Relaxed structures from a DFT study of a neutral P atom on As's site in clean GaAs(111)B-2×2

They can include metastable forms and reference structures, such as a clean host or a free molecule. Learned potentials proposed many of the starting structures, and made any amorphous part.

A slab (As71Ga60H18P), relaxed in r2SCAN+rVV10 with the first 45 atoms held:
150
Lattice="13.834 0 0 6.917 11.9806 0 0 0 32.5" pbc="T T F"
H 12.394 0.087 6
H 0.795 1.204 6
H 7.562 2.704 6
H 5.477 4.08 6
H 7.712 5.197 6
H 14.479 6.697 6
H 12.394 8.073 6
H 14.628 9.191 6
H 7.562 10.691 6
As 0 0 6.51
As 6.917 3.994 6.51
As 13.834 7.987 6.51
H 6.917 0 7.4
H 3.458 1.997 7.4
H 10.375 1.997 7.4
H 13.834 3.994 7.4
H 3.459 5.99 7.4
H 10.376 5.99 7.4
H 6.917 7.987 7.4
H 10.376 9.984 7.4
H 17.293 9.984 7.4
Ga 0 0 8.97
Ga 6.917 0 8.97
Ga 3.458 1.997 8.97
Ga 10.375 1.997 8.97
Ga 6.917 3.994 8.97
Ga 13.834 3.994 8.97
Ga 3.459 5.99 8.97
Ga 10.376 5.99 8.97
Ga 6.917 7.987 8.97
Ga 13.834 7.987 8.97
Ga 10.376 9.984 8.97
Ga 17.293 9.984 8.97
As 2.306 0 9.785
As 9.223 0 9.785
As 5.764 1.997 9.785
As 12.681 1.997 9.785
As 2.306 3.994 9.785
As 9.223 3.994 9.785
As 5.764 5.99 9.785
As 12.681 5.99 9.785
As 9.223 7.987 9.785
As 16.14 7.987 9.785
As 5.764 9.984 9.785
As 12.681 9.984 9.785
Ga 9.215 0.002 12.203
Ga 5.78 2.012 12.229
Ga 12.697 1.982 12.229
Ga 9.195 3.999 12.246
Ga 16.132 3.993 12.203
Ga 5.783 5.978 12.229
Ga 12.699 6.007 12.229
Ga 9.212 7.987 12.203
Ga 16.122 7.987 12.246
Ga 5.782 9.997 12.229
Ga 12.699 9.968 12.229
Ga 9.195 11.975 12.246
As 11.521 -0.001 13.009
As 4.604 3.995 13.009
As 11.532 3.995 13.012
As 4.625 7.987 13.027
As 11.519 7.987 13.009
As 11.532 11.979 13.012
As 8.072 1.989 13.064
As 14.989 2.005 13.064
As 8.069 6.008 13.077
As 14.992 5.981 13.064
As 8.069 9.966 13.077
As 14.992 9.993 13.064
Ga 11.529 0.001 15.43
Ga 4.612 3.994 15.43
Ga 11.529 7.988 15.43
Ga 8.064 2 15.511
Ga 14.981 1.994 15.511
Ga 11.53 4 15.477
Ga 8.036 6.049 15.531
Ga 14.992 5.986 15.511
Ga 4.68 7.987 15.499
Ga 8.036 9.925 15.531
Ga 14.993 9.988 15.511
Ga 11.531 11.974 15.477
As 3.474 2.013 16.272
As 10.391 1.98 16.273
As 6.892 4.011 16.281
As 3.489 5.981 16.272
As 10.377 6.017 16.271
P 6.913 7.987 16.348
As 13.81 7.987 16.282
As 10.377 9.958 16.272
As 17.324 9.993 16.272
As 20.726 11.963 16.281
As 6.913 0 16.354
As 13.83 3.993 16.353
Ga 13.774 0 18.717
Ga 3.49 2.044 18.713
Ga 10.407 1.951 18.713
Ga 6.857 3.994 18.717
Ga 3.492 5.942 18.711
Ga 10.409 6.039 18.71
Ga 13.777 7.987 18.719
Ga 10.409 9.936 18.711
Ga 17.326 10.033 18.711
Ga 6.915 0 18.822
Ga 13.832 3.994 18.822
Ga 6.915 7.987 18.75
As 2.306 -0.001 19.305
As 9.223 3.994 19.305
As 16.141 7.987 19.305
As 9.236 0 19.628
As 5.759 2.006 19.638
As 12.676 1.987 19.638
As 2.319 3.994 19.628
As 5.765 5.99 19.619
As 12.676 6 19.638
As 9.225 7.987 19.608
As 5.765 9.983 19.618
As 12.676 9.974 19.638
Ga 2.308 0.003 21.671
Ga 9.225 3.992 21.671
Ga 16.138 7.988 21.67
Ga 12.589 1.834 22.121
Ga 5.673 2.16 22.121
Ga 2.494 3.996 22.114
Ga 5.675 5.837 22.106
Ga 12.587 6.151 22.121
Ga 9.402 7.987 22.099
Ga 12.585 9.823 22.121
Ga 19.51 10.138 22.106
Ga 16.328 11.979 22.114
As 4.525 0.002 22.682
As 1.198 1.923 22.679
As 8.116 2.071 22.679
As 11.442 3.992 22.682
As 8.114 5.915 22.671
As 15.03 6.066 22.678
As 18.358 7.987 22.674
As 15.029 9.909 22.679
As 8.115 10.06 22.671
As 4.616 4.002 23.284
As 11.517 7.986 23.284
As 18.45 11.971 23.284
As 1.586 1.237 24.995
As 8.503 2.756 24.996
As 10.653 3.998 24.998
As 8.503 5.24 24.991
As 15.428 6.745 24.996
As 17.578 7.987 24.993
As 15.428 9.229 24.995
As 8.503 10.734 24.991
As 10.653 11.976 24.998
